Relaxed structures from a DFT study of Ti at the (21-31) twin boundary in hcp Ru

They can include metastable forms and reference structures, such as a clean host or a free molecule. Learned potentials proposed many of the starting structures, and made any amorphous part.

A periodic cell (Ru167Ti), relaxed in r2SCAN with the first 24 atoms held:
168
Lattice="8.6692 6.1701 0 -6.474 6.1701 0 0 0 24.8674" pbc="T T T"
Ru -2.416 6.273 0.571
Ru 2.632 6.273 0.571
Ru 7.68 6.273 0.571
Ru -1.919 2.56 0.914
Ru 3.129 2.56 0.914
Ru 1.702 8.73 0.914
Ru -0.534 4.715 1.592
Ru 4.514 4.715 1.592
Ru 3.087 10.885 1.592
Ru 0.551 2.303 1.689
Ru -0.875 8.473 1.689
Ru 4.173 8.473 1.689
Ru -2.361 2.955 23.524
Ru 2.687 2.955 23.524
Ru -3.431 5.287 23.465
Ru 1.617 5.287 23.465
Ru 6.665 5.287 23.465
Ru 1.261 9.125 23.524
Ru 0.234 3.251 24.295
Ru -1.192 9.421 24.295
Ru 3.856 9.421 24.295
Ru -5.105 6.892 24.648
Ru -0.057 6.892 24.648
Ru 4.99 6.892 24.648
Ru -3.018 4.413 2.402
Ru 2.029 4.412 2.402
Ru 0.604 10.582 2.402
Ru -4.117 6.793 2.513
Ru 0.93 6.793 2.511
Ru 5.978 6.793 2.512
Ru -0.163 0.363 3.262
Ru -1.589 6.532 3.262
Ru 3.459 6.532 3.261
Ru -1.249 2.758 3.475
Ru 3.8 2.758 3.478
Ru 2.375 8.928 3.478
Ru 1.27 2.465 4.162
Ru -0.155 8.635 4.161
Ru 4.894 8.635 4.16
Ru -4.866 4.87 4.259
Ru 0.181 4.87 4.26
Ru 5.229 4.869 4.259
Ru -2.344 4.579 4.995
Ru 2.704 4.581 4.994
Ru 1.277 10.75 4.994
Ru -3.411 6.976 5.139
Ru 1.637 6.977 5.137
Ru 6.686 6.976 5.138
Ru 0.538 0.516 5.86
Ru -0.89 6.687 5.859
Ru 4.159 6.685 5.856
Ru -0.537 2.938 6.028
Ru -1.966 9.107 6.022
Ru 3.081 9.107 6.02
Ru 1.991 2.625 6.735
Ru 0.562 8.795 6.735
Ru 5.612 8.795 6.737
Ru -4.141 5.047 6.884
Ru 0.904 5.046 6.88
Ru 5.953 5.043 6.882
Ru -1.621 4.765 7.633
Ru 3.431 4.759 7.632
Ru 2.005 10.93 7.632
Ru -2.672 7.153 7.764
Ru 2.375 7.154 7.755
Ru 7.424 7.152 7.762
Ru -5.207 6.864 8.482
Ru -0.16 6.858 8.486
Ru 4.893 6.859 8.473
Ru 0.176 3.112 8.585
Ru -1.25 9.278 8.6
Ru 3.801 9.275 8.593
Ru -2.321 2.811 9.277
Ru 2.735 2.813 9.28
Ru 1.301 8.98 9.282
Ru -3.458 5.198 9.532
Ru 1.593 5.193 9.533
Ru 6.642 5.189 9.531
Ru -0.946 4.916 10.274
Ru 4.109 4.901 10.273
Ru 3.076 7.289 10.344
Ru 2.684 11.079 10.261
Ru -0.562 1.124 10.365
Ru -1.985 7.306 10.379
Ru -4.493 7.075 11.042
Ru 0.568 7.067 11.028
Ru 5.609 7.053 11.03
Ru 0.891 3.255 11.066
Ru -0.5 9.393 11.091
Ru 4.543 9.403 11.069
Ru -1.689 2.913 11.89
Ru 3.325 2.945 11.878
Ru 1.971 9.091 11.859
Ru 7.306 5.444 12.202
Ru -2.823 5.451 12.221
Ru 2.254 5.486 12.198
Ru -5.481 6.048 13.011
Ru -0.453 6.029 13.01
Ru 4.627 6.052 13.019
Ru -0.893 9.759 13.344
Ru 4.125 9.757 13.348
Ti 0.619 3.584 13.381
Ru -0.928 1.402 14.012
Ru -2.315 7.629 14.03
Ru 2.738 7.61 14.019
Ru -1.96 3.873 14.099
Ru 3.134 3.884 14.136
Ru 1.661 10.032 14.123
Ru 0.172 7.925 14.837
Ru 5.212 7.922 14.848
Ru 1.628 1.726 14.85
Ru -3.768 5.533 14.943
Ru 6.332 5.542 14.959
Ru 1.281 5.554 14.974
Ru -1.247 5.8 15.683
Ru 3.804 5.815 15.711
Ru 2.368 11.977 15.697
Ru -0.164 3.418 15.902
Ru -1.584 9.581 15.933
Ru 3.452 9.585 15.921
Ru -2.688 3.703 16.59
Ru 2.356 3.703 16.579
Ru 0.933 9.877 16.601
Ru -3.012 7.466 16.705
Ru 2.022 7.475 16.695
Ru 7.071 7.474 16.688
Ru 0.926 1.593 17.43
Ru -0.503 7.762 17.433
Ru 4.549 7.765 17.437
Ru -4.48 5.365 17.573
Ru 0.562 5.361 17.571
Ru 5.613 5.367 17.584
Ru -1.958 5.652 18.299
Ru 3.085 5.659 18.297
Ru 1.662 11.828 18.294
Ru -0.883 3.235 18.456
Ru 4.162 3.238 18.459
Ru 2.736 9.405 18.459
Ru -3.416 3.549 19.169
Ru 1.631 3.549 19.171
Ru 0.205 9.719 19.172
Ru -3.758 7.301 19.32
Ru 1.29 7.303 19.322
Ru 6.338 7.303 19.322
Ru 0.189 1.417 20.07
Ru -1.237 7.586 20.069
Ru 3.81 7.585 20.07
Ru -5.23 5.196 20.198
Ru -0.183 5.195 20.2
Ru 4.863 5.194 20.2
Ru -2.7 5.49 20.913
Ru 2.348 5.49 20.916
Ru 7.396 5.489 20.915
Ru -1.612 3.073 21.03
Ru 3.434 3.073 21.035
Ru 2.009 9.241 21.034
Ru 0.885 3.369 21.718
Ru -0.542 9.539 21.72
Ru 4.506 9.54 21.718
Ru -4.454 7.159 21.969
Ru 0.593 7.159 21.97
Ru 5.642 7.16 21.969
Ru -0.497 1.277 22.698
Ru -1.924 7.445 22.7
Ru 3.124 7.446 22.7
Ru -0.887 5.058 22.797
Ru 4.161 5.06 22.799
Ru 2.735 11.229 22.798

A periodic cell (Ru167Ti), relaxed in r2SCAN with the first 24 atoms held:
168
Lattice="8.6692 6.1701 0 -6.474 6.1701 0 0 0 24.8674" pbc="T T T"
Ru -2.416 6.273 0.571
Ru 2.632 6.273 0.571
Ru 7.68 6.273 0.571
Ru -1.919 2.56 0.914
Ru 3.129 2.56 0.914
Ru 1.702 8.73 0.914
Ru -0.534 4.715 1.592
Ru 4.514 4.715 1.592
Ru 3.087 10.885 1.592
Ru 0.551 2.303 1.689
Ru -0.875 8.473 1.689
Ru 4.173 8.473 1.689
Ru -2.361 2.955 23.524
Ru 2.687 2.955 23.524
Ru -3.431 5.287 23.465
Ru 1.617 5.287 23.465
Ru 6.665 5.287 23.465
Ru 1.261 9.125 23.524
Ru 0.234 3.251 24.295
Ru -1.192 9.421 24.295
Ru 3.856 9.421 24.295
Ru -5.105 6.892 24.648
Ru -0.057 6.892 24.648
Ru 4.99 6.892 24.648
Ru -3.017 4.411 2.4
Ru 2.032 4.412 2.401
Ru 0.604 10.58 2.402
Ru -4.115 6.792 2.51
Ru 0.933 6.791 2.513
Ru 5.98 6.791 2.512
Ru -0.161 0.359 3.26
Ru -1.585 6.529 3.259
Ru 3.461 6.531 3.259
Ru -1.247 2.753 3.476
Ru 3.803 2.754 3.48
Ru 2.377 8.925 3.478
Ru 1.275 2.46 4.155
Ru -0.151 8.632 4.162
Ru 4.896 8.627 4.165
Ru -4.862 4.865 4.26
Ru 0.188 4.862 4.255
Ru 5.232 4.865 4.259
Ru -2.338 4.575 4.994
Ru 2.71 4.573 4.998
Ru 1.282 10.744 4.992
Ru -3.403 6.971 5.138
Ru 1.64 6.974 5.143
Ru 6.695 6.973 5.138
Ru 0.546 0.51 5.864
Ru -0.875 6.678 5.855
Ru 4.169 6.684 5.859
Ru -0.531 2.928 6.024
Ru -1.96 9.098 6.034
Ru 3.092 9.102 6.019
Ru 1.998 2.625 6.73
Ru 0.578 8.789 6.729
Ru 5.62 8.787 6.736
Ru -4.133 5.036 6.883
Ru 0.916 5.033 6.891
Ru 5.965 5.035 6.88
Ru -1.605 4.752 7.635
Ru 3.435 4.77 7.617
Ru 2.014 10.919 7.632
Ru -2.65 7.13 7.762
Ru 2.381 7.149 7.765
Ru 7.428 7.144 7.764
Ru -5.212 6.832 8.485
Ru 4.897 6.845 8.485
Ru -0.162 6.86 8.482
Ru 0.168 3.107 8.601
Ru -1.219 9.267 8.592
Ru 3.812 9.269 8.598
Ti 2.773 2.81 9.235
Ru -2.318 2.807 9.287
Ru 1.323 8.968 9.294
Ru -3.444 5.193 9.539
Ru 1.597 5.195 9.538
Ru 6.652 5.181 9.534
Ru -0.905 4.868 10.253
Ru 4.134 4.919 10.301
Ru 2.694 11.066 10.269
Ru -0.533 1.115 10.364
Ru -1.944 7.267 10.377
Ru 3.084 7.292 10.368
Ru -4.474 7.061 11.03
Ru 0.592 7.055 11.04
Ru 5.624 7.058 11.028
Ru 0.962 3.194 11.101
Ru -0.497 9.389 11.091
Ru 4.559 9.4 11.091
Ru -1.665 2.919 11.862
Ru 3.382 2.92 11.852
Ru 1.961 9.098 11.866
Ru -2.795 5.443 12.22
Ru 2.256 5.444 12.214
Ru 7.297 5.458 12.215
Ru -5.485 6.06 13.014
Ru -0.441 6.081 13.002
Ru 4.615 6.069 13.014
Ru -0.918 9.781 13.349
Ru 0.477 3.639 13.353
Ru 4.123 9.778 13.354
Ru -0.889 1.463 14.025
Ru -2.313 7.627 14.037
Ru 2.732 7.629 14.03
Ru -1.982 3.869 14.127
Ru 3.073 3.873 14.116
Ru 1.651 10.047 14.124
Ru 1.594 1.764 14.832
Ru 0.17 7.936 14.841
Ru 5.214 7.933 14.843
Ru 1.265 5.557 14.95
Ru -3.784 5.553 14.951
Ru 6.315 5.555 14.951
Ru -1.266 5.817 15.699
Ru 3.781 5.813 15.698
Ru 2.358 11.989 15.695
Ru -0.178 3.419 15.907
Ru -1.606 9.589 15.91
Ru 3.442 9.59 15.917
Ru -2.699 3.715 16.6
Ru 2.347 3.716 16.593
Ru 0.921 9.886 16.596
Ru -3.036 7.481 16.695
Ru 2.012 7.481 16.696
Ru 7.06 7.48 16.697
Ru 0.915 1.602 17.428
Ru -0.513 7.771 17.43
Ru 4.536 7.769 17.432
Ru -4.496 5.375 17.576
Ru 0.552 5.374 17.575
Ru 5.601 5.374 17.575
Ru -1.97 5.664 18.293
Ru 3.078 5.663 18.294
Ru 1.651 11.834 18.295
Ru -0.891 3.244 18.461
Ru 4.155 3.244 18.458
Ru 2.73 9.415 18.459
Ru -3.423 3.555 19.171
Ru 1.624 3.555 19.169
Ru 0.198 9.726 19.17
Ru -3.766 7.308 19.319
Ru 1.282 7.308 19.318
Ru 6.33 7.308 19.318
Ru 0.182 1.421 20.069
Ru -1.245 7.592 20.069
Ru 3.803 7.592 20.069
Ru -5.238 5.199 20.197
Ru -0.19 5.2 20.196
Ru 4.857 5.199 20.197
Ru -2.705 5.493 20.914
Ru 2.343 5.493 20.914
Ru 7.39 5.494 20.914
Ru -1.617 3.076 21.034
Ru 3.43 3.076 21.033
Ru 2.004 9.246 21.034
Ru 0.881 3.373 21.718
Ru -0.546 9.542 21.719
Ru 4.502 9.542 21.719
Ru -4.458 7.162 21.97
Ru 0.59 7.162 21.97
Ru 5.637 7.162 21.97
Ru -0.5 1.278 22.698
Ru -1.926 7.447 22.699
Ru 3.122 7.447 22.699
Ru -0.889 5.061 22.797
Ru 4.159 5.061 22.797
Ru 2.733 11.231 22.797

A slab (Ru167Ti, net moment 7.2 μB), relaxed in r2SCAN with the first 24 atoms held:
168
Lattice="8.6692 6.1701 0 -6.474 6.1701 0 0 0 36.56" pbc="T T F"
Ru -3.426 5.297 16.71
Ru 1.621 5.297 16.71
Ru 6.669 5.297 16.71
Ru -2.357 2.965 16.772
Ru 2.691 2.965 16.772
Ru 1.265 9.135 16.772
Ru 0.242 3.263 17.549
Ru -1.184 9.433 17.549
Ru 3.864 9.433 17.549
Ru -5.107 6.9 17.895
Ru -0.059 6.9 17.895
Ru 4.989 6.9 17.895
Ru -2.416 6.271 18.692
Ru 2.632 6.271 18.692
Ru 7.679 6.271 18.692
Ru -1.924 2.556 19.03
Ru 3.123 2.556 19.03
Ru 1.697 8.726 19.03
Ru -0.541 4.71 19.712
Ru 4.506 4.71 19.712
Ru 3.08 10.88 19.712
Ru 0.541 2.297 19.809
Ru -0.885 8.467 19.809
Ru 4.162 8.467 19.809
Ti -0.737 5.939 6.483
Ru -5.601 5.979 6.492
Ru 4.494 5.999 6.492
Ru 0.589 3.569 6.639
Ru 4.202 9.733 6.616
Ru -0.892 9.752 6.623
Ru -1.947 3.884 7.249
Ru 3.091 3.979 7.241
Ru 1.698 10.113 7.256
Ru -0.885 1.505 7.421
Ru -2.323 7.724 7.427
Ru 2.73 7.702 7.42
Ru 1.64 1.748 8.117
Ru 0.235 7.948 8.089
Ru 5.264 7.905 8.121
Ru -3.768 5.568 8.178
Ru 1.242 5.571 8.19
Ru 6.309 5.558 8.205
Ru 3.793 5.83 8.943
Ru 2.366 11.983 8.942
Ru -1.266 5.809 8.964
Ru -0.172 3.421 9.08
Ru -1.601 9.596 9.082
Ru 3.455 9.58 9.081
Ru -2.704 3.726 9.815
Ru 2.349 3.714 9.814
Ru 0.922 9.893 9.817
Ru -3.048 7.49 9.978
Ru 2.009 7.489 9.979
Ru 7.054 7.485 9.978
Ru 0.905 1.62 10.701
Ru -0.515 7.781 10.684
Ru 4.528 7.783 10.708
Ru -4.493 5.387 10.826
Ru 0.558 5.384 10.825
Ru 5.606 5.383 10.83
Ru -1.969 5.672 11.565
Ru 3.083 5.669 11.557
Ru 1.654 11.837 11.555
Ru -0.892 3.261 11.707
Ru 4.16 3.258 11.706
Ru 2.733 9.43 11.706
Ru -3.422 3.567 12.403
Ru 1.628 3.569 12.402
Ru 0.203 9.74 12.405
Ru -3.765 7.32 12.572
Ru 1.281 7.315 12.567
Ru 6.332 7.315 12.573
Ru 0.185 1.431 13.316
Ru -1.241 7.6 13.316
Ru 3.804 7.598 13.316
Ru -5.232 5.207 13.441
Ru -0.183 5.207 13.447
Ru 4.863 5.205 13.446
Ru -2.699 5.506 14.16
Ru 2.347 5.505 14.167
Ru 7.395 5.503 14.167
Ru -1.617 3.085 14.281
Ru 3.431 3.085 14.281
Ru 2.005 9.254 14.282
Ru 0.881 3.382 14.971
Ru -0.544 9.552 14.972
Ru 4.504 9.552 14.97
Ru -4.456 7.172 15.222
Ru 0.592 7.173 15.224
Ru 5.64 7.173 15.223
Ru -0.497 1.284 15.956
Ru -0.885 5.068 16.045
Ru -1.922 7.456 15.952
Ru 3.126 7.456 15.956
Ru 2.738 11.239 16.048
Ru 4.163 5.07 16.05
Ru -3.024 4.407 20.519
Ru 2.024 4.407 20.519
Ru 0.597 10.577 20.518
Ru -4.125 6.786 20.627
Ru 0.923 6.786 20.627
Ru 5.97 6.786 20.627
Ru -0.169 0.356 21.377
Ru -1.596 6.526 21.377
Ru 3.452 6.526 21.377
Ru -1.253 2.749 21.593
Ru 3.795 2.749 21.593
Ru 2.368 8.919 21.593
Ru 1.266 2.454 22.278
Ru -0.16 8.624 22.278
Ru 4.887 8.624 22.278
Ru -4.869 4.863 22.37
Ru 0.178 4.863 22.37
Ru 5.226 4.863 22.37
Ru -2.346 4.566 23.111
Ru 2.702 4.566 23.111
Ru 1.276 10.736 23.111
Ru -3.411 6.968 23.261
Ru 1.637 6.968 23.261
Ru 6.684 6.968 23.261
Ru 0.539 0.504 23.982
Ru -0.888 6.674 23.982
Ru 4.16 6.674 23.982
Ru -0.538 2.925 24.153
Ru -1.965 9.096 24.152
Ru 3.083 9.096 24.152
Ru 1.99 2.623 24.86
Ru 0.563 8.793 24.859
Ru 5.611 8.793 24.86
Ru -4.138 5.031 24.991
Ru 0.91 5.031 24.991
Ru 5.958 5.031 24.991
Ru -1.613 4.742 25.731
Ru 3.435 4.742 25.731
Ru 2.008 10.912 25.731
Ru -2.683 7.146 25.862
Ru 2.365 7.146 25.862
Ru 7.413 7.146 25.862
Ru -5.206 6.845 26.582
Ru -0.158 6.845 26.582
Ru 4.89 6.845 26.582
Ru 0.179 3.086 26.747
Ru -1.247 9.256 26.747
Ru 3.801 9.256 26.747
Ru -2.333 2.772 27.479
Ru 2.715 2.772 27.479
Ru 1.288 8.942 27.479
Ru -3.43 5.179 27.615
Ru 1.618 5.179 27.615
Ru 6.666 5.179 27.615
Ru -0.52 1.114 28.449
Ru -0.904 4.925 28.359
Ru 4.144 4.925 28.359
Ru -1.947 7.284 28.449
Ru 3.101 7.284 28.45
Ru 2.718 11.095 28.359
Ru -4.483 7.059 29.141
Ru 0.565 7.059 29.141
Ru 5.612 7.059 29.141
Ru 0.95 3.299 29.302
Ru -0.476 9.469 29.302
Ru 4.572 9.469 29.302
Ru -1.595 2.935 29.937
Ru 3.453 2.935 29.937
Ru 2.026 9.105 29.937
Ru -2.725 5.342 30.063
Ru 2.322 5.342 30.063
Ru 7.37 5.342 30.063

A slab (Ru167Ti, net moment 7.5 μB), relaxed in r2SCAN with the first 24 atoms held:
168
Lattice="8.6692 6.1701 0 -6.474 6.1701 0 0 0 36.56" pbc="T T F"
Ru -3.426 5.297 16.71
Ru 1.621 5.297 16.71
Ru 6.669 5.297 16.71
Ru -2.357 2.965 16.772
Ru 2.691 2.965 16.772
Ru 1.265 9.135 16.772
Ru 0.242 3.263 17.549
Ru -1.184 9.433 17.549
Ru 3.864 9.433 17.549
Ru -5.107 6.9 17.895
Ru -0.059 6.9 17.895
Ru 4.989 6.9 17.895
Ru -2.416 6.271 18.692
Ru 2.632 6.271 18.692
Ru 7.679 6.271 18.692
Ru -1.924 2.556 19.03
Ru 3.123 2.556 19.03
Ru 1.697 8.726 19.03
Ru -0.541 4.71 19.712
Ru 4.506 4.71 19.712
Ru 3.08 10.88 19.712
Ru 0.541 2.297 19.809
Ru -0.885 8.467 19.809
Ru 4.162 8.467 19.809
Ru -5.607 5.982 6.497
Ru -0.56 5.982 6.497
Ru 4.488 5.982 6.497
Ru 0.576 3.576 6.624
Ru -0.851 9.746 6.624
Ru 4.197 9.746 6.624
Ru -1.929 3.941 7.256
Ru 3.119 3.941 7.256
Ru 1.692 10.111 7.256
Ru -0.891 1.531 7.421
Ru -2.317 7.701 7.421
Ru 2.73 7.701 7.421
Ru 1.646 1.753 8.11
Ru 0.22 7.923 8.11
Ru 5.267 7.923 8.11
Ru -3.785 5.565 8.199
Ru 1.263 5.565 8.199
Ru 6.31 5.565 8.199
Ru -1.263 5.819 8.944
Ru 3.785 5.819 8.944
Ru 2.359 11.989 8.944
Ru -0.165 3.411 9.081
Ru -1.591 9.581 9.081
Ru 3.457 9.581 9.081
Ru -2.7 3.725 9.815
Ru 2.347 3.725 9.815
Ru 0.921 9.895 9.815
Ru -3.04 7.487 9.979
Ru 2.008 7.487 9.979
Ru 7.055 7.487 9.979
Ru 0.909 1.616 10.703
Ru -0.517 7.786 10.703
Ru 4.53 7.786 10.702
Ru -4.491 5.386 10.828
Ru 0.556 5.386 10.828
Ru 5.604 5.386 10.828
Ru -1.967 5.671 11.559
Ru 3.081 5.671 11.559
Ru 1.655 11.841 11.559
Ru -0.89 3.261 11.707
Ru 4.158 3.261 11.707
Ru 2.732 9.431 11.707
Ru -3.419 3.568 12.402
Ru 1.629 3.568 12.402
Ru 0.202 9.738 12.402
Ru -3.765 7.316 12.572
Ru 1.283 7.316 12.572
Ru 6.331 7.316 12.572
Ru 0.184 1.429 13.315
Ru -1.242 7.599 13.315
Ru 3.806 7.599 13.315
Ru -5.232 5.205 13.444
Ru -0.184 5.205 13.444
Ru 4.863 5.206 13.444
Ru -2.7 5.505 14.168
Ru 2.348 5.504 14.168
Ru 7.395 5.505 14.168
Ru -1.617 3.084 14.281
Ru 3.431 3.084 14.281
Ru 2.004 9.254 14.281
Ru 0.881 3.383 14.972
Ru -0.545 9.553 14.972
Ru 4.503 9.553 14.972
Ru -4.456 7.173 15.224
Ru 0.592 7.173 15.224
Ru 5.639 7.173 15.224
Ru -0.496 1.285 15.956
Ru -0.884 5.069 16.049
Ru 4.163 5.07 16.049
Ru -1.922 7.455 15.956
Ru 3.125 7.455 15.956
Ru 2.737 11.24 16.049
Ru -3.025 4.407 20.518
Ru 2.023 4.406 20.519
Ru 0.597 10.577 20.518
Ru -4.125 6.787 20.63
Ru 0.922 6.785 20.627
Ru 5.971 6.786 20.627
Ru -0.168 0.356 21.379
Ru -1.596 6.525 21.378
Ru 3.452 6.525 21.376
Ru -1.252 2.75 21.594
Ru 3.795 2.747 21.595
Ru 2.369 8.919 21.593
Ru 1.267 2.454 22.285
Ru -0.16 8.624 22.277
Ru 4.889 8.624 22.278
Ru -4.869 4.861 22.369
Ru 0.178 4.862 22.371
Ru 5.224 4.863 22.369
Ru -2.345 4.567 23.111
Ru 2.701 4.567 23.109
Ru 1.275 10.734 23.111
Ru -3.409 6.968 23.263
Ru 1.635 6.969 23.262
Ru 6.685 6.966 23.26
Ru 0.539 0.504 23.981
Ru -0.888 6.672 23.985
Ru 4.16 6.675 23.978
Ru -0.54 2.925 24.156
Ru -1.964 9.093 24.151
Ru 3.082 9.095 24.151
Ru 1.989 2.619 24.86
Ru 0.562 8.795 24.861
Ru 5.608 8.791 24.864
Ru -4.135 5.031 24.995
Ru 0.91 5.028 24.989
Ru 5.954 5.032 24.99
Ru -1.61 4.745 25.736
Ru 3.435 4.739 25.732
Ru 2.006 10.909 25.723
Ru -2.685 7.145 25.869
Ru 2.363 7.146 25.866
Ru 7.415 7.145 25.86
Ru -5.209 6.846 26.59
Ru -0.156 6.848 26.579
Ru 4.888 6.852 26.576
Ru 0.174 3.078 26.743
Ru 3.801 9.253 26.743
Ru -1.247 9.258 26.756
Ru -2.337 2.769 27.484
Ru 2.711 2.793 27.461
Ru 1.304 8.939 27.465
Ru -3.434 5.179 27.612
Ru 1.625 5.175 27.606
Ru 6.657 5.182 27.611
Ru 2.718 11.09 28.349
Ru -0.53 1.109 28.447
Ru -0.902 4.928 28.364
Ru 4.124 4.916 28.355
Ru -1.961 7.315 28.481
Ru 3.104 7.278 28.454
Ru -4.516 7.013 29.149
Ru 0.545 7.07 29.143
Ru 5.614 7.054 29.149
Ru 0.972 3.323 29.316
Ru -0.435 9.462 29.288
Ru 4.574 9.468 29.304
Ru -1.595 2.937 29.941
Ru 2.058 9.103 29.945
Ti 3.543 2.974 29.972
Ru -2.733 5.34 30.063
Ru 2.231 5.291 30.073
Ru 7.371 5.344 30.061

A slab (Ru168Ti, net moment 6.9 μB), relaxed in r2SCAN with the first 24 atoms held:
169
Lattice="8.6692 6.1701 0 -6.474 6.1701 0 0 0 36.56" pbc="T T F"
Ru -3.426 5.297 16.71
Ru 1.621 5.297 16.71
Ru 6.669 5.297 16.71
Ru -2.357 2.965 16.772
Ru 2.691 2.965 16.772
Ru 1.265 9.135 16.772
Ru 0.242 3.263 17.549
Ru -1.184 9.433 17.549
Ru 3.864 9.433 17.549
Ru -5.107 6.9 17.895
Ru -0.059 6.9 17.895
Ru 4.989 6.9 17.895
Ru -2.416 6.271 18.692
Ru 2.632 6.271 18.692
Ru 7.679 6.271 18.692
Ru -1.924 2.556 19.03
Ru 3.123 2.556 19.03
Ru 1.697 8.726 19.03
Ru -0.541 4.71 19.712
Ru 4.506 4.71 19.712
Ru 3.08 10.88 19.712
Ru 0.541 2.297 19.809
Ru -0.885 8.467 19.809
Ru 4.162 8.467 19.809
Ti -3.167 5.949 5.851
Ru -5.644 5.98 6.464
Ru -0.546 5.988 6.459
Ru 4.493 5.989 6.487
Ru 0.539 3.59 6.602
Ru 4.181 9.717 6.585
Ru -0.844 9.752 6.625
Ru -1.979 3.951 7.212
Ru 3.129 3.927 7.259
Ru 1.694 10.077 7.255
Ru -0.895 1.546 7.418
Ru -2.319 7.696 7.378
Ru 2.724 7.682 7.419
Ru 1.637 1.757 8.077
Ru 0.221 7.915 8.111
Ru 5.263 7.932 8.104
Ru -3.798 5.552 8.242
Ru 1.286 5.551 8.213
Ru 6.314 5.569 8.193
Ru -1.257 5.826 8.914
Ru 3.783 5.819 8.94
Ru 2.352 11.985 8.958
Ru -0.149 3.409 9.078
Ru -1.575 9.608 9.118
Ru 3.46 9.587 9.081
Ru -2.698 3.727 9.817
Ru 2.348 3.723 9.812
Ru 0.93 9.897 9.818
Ru -3.04 7.491 9.979
Ru 2.008 7.479 9.983
Ru 7.058 7.494 9.975
Ru 0.915 1.613 10.693
Ru -0.521 7.788 10.699
Ru 4.534 7.79 10.695
Ru 0.553 5.386 10.823
Ru 5.603 5.383 10.818
Ru -4.5 5.384 10.86
Ru -1.966 5.671 11.555
Ru 3.078 5.671 11.557
Ru 1.646 11.842 11.553
Ru -0.888 3.261 11.702
Ru 4.158 3.26 11.709
Ru 2.735 9.431 11.706
Ru -3.417 3.563 12.407
Ru 1.631 3.57 12.402
Ru 0.204 9.735 12.402
Ru -3.763 7.32 12.571
Ru 1.28 7.314 12.57
Ru 6.33 7.317 12.572
Ru 0.183 1.433 13.312
Ru -1.243 7.6 13.317
Ru 3.805 7.599 13.316
Ru -5.233 5.206 13.442
Ru -0.185 5.207 13.443
Ru 4.865 5.208 13.444
Ru -2.699 5.505 14.167
Ru 2.347 5.504 14.167
Ru 7.396 5.504 14.168
Ru -1.616 3.085 14.281
Ru 3.431 3.085 14.285
Ru 2.004 9.255 14.282
Ru 0.882 3.383 14.97
Ru -0.544 9.553 14.971
Ru 4.504 9.553 14.97
Ru -4.456 7.173 15.223
Ru 0.592 7.174 15.223
Ru 5.639 7.172 15.221
Ru -0.497 1.285 15.953
Ru -0.884 5.069 16.048
Ru 4.164 5.07 16.048
Ru -1.922 7.455 15.955
Ru 3.126 7.456 15.954
Ru 2.737 11.24 16.051
Ru -3.024 4.407 20.518
Ru 2.024 4.407 20.519
Ru 0.597 10.577 20.519
Ru -4.125 6.786 20.627
Ru 0.923 6.786 20.627
Ru 5.97 6.786 20.627
Ru -0.169 0.355 21.377
Ru -1.596 6.526 21.377
Ru 3.452 6.526 21.377
Ru -1.253 2.749 21.593
Ru 3.794 2.749 21.593
Ru 2.368 8.919 21.593
Ru 1.266 2.454 22.278
Ru -0.16 8.624 22.278
Ru 4.887 8.624 22.278
Ru -4.869 4.862 22.37
Ru 0.178 4.862 22.37
Ru 5.226 4.862 22.37
Ru -2.346 4.566 23.111
Ru 2.702 4.566 23.112
Ru 1.276 10.736 23.111
Ru -3.411 6.968 23.261
Ru 1.637 6.968 23.261
Ru 6.685 6.968 23.261
Ru 0.539 0.504 23.982
Ru -0.888 6.674 23.982
Ru 4.16 6.674 23.982
Ru -0.539 2.925 24.152
Ru -1.965 9.095 24.152
Ru 3.083 9.095 24.152
Ru 1.99 2.623 24.86
Ru 0.563 8.793 24.86
Ru 5.611 8.793 24.86
Ru -4.138 5.031 24.991
Ru 0.91 5.031 24.992
Ru 5.958 5.031 24.992
Ru -1.613 4.742 25.731
Ru 3.434 4.742 25.731
Ru 2.008 10.912 25.731
Ru -2.683 7.146 25.862
Ru 2.365 7.146 25.862
Ru 7.413 7.146 25.862
Ru -5.206 6.845 26.582
Ru -0.158 6.845 26.582
Ru 4.889 6.845 26.582
Ru 0.179 3.086 26.747
Ru -1.247 9.256 26.747
Ru 3.801 9.256 26.747
Ru -2.333 2.772 27.479
Ru 2.715 2.772 27.479
Ru 1.288 8.942 27.479
Ru -3.43 5.179 27.616
Ru 1.618 5.179 27.616
Ru 6.666 5.179 27.615
Ru -0.52 1.114 28.45
Ru -0.904 4.925 28.359
Ru 4.144 4.925 28.359
Ru -1.947 7.284 28.45
Ru 3.101 7.284 28.45
Ru 2.718 11.095 28.359
Ru -4.483 7.059 29.141
Ru 0.565 7.059 29.141
Ru 5.612 7.059 29.141
Ru 0.95 3.299 29.302
Ru -0.476 9.469 29.302
Ru 4.572 9.469 29.302
Ru -1.595 2.935 29.937
Ru 3.453 2.935 29.937
Ru 2.026 9.105 29.937
Ru -2.726 5.342 30.063
Ru 2.322 5.342 30.063
Ru 7.37 5.342 30.063
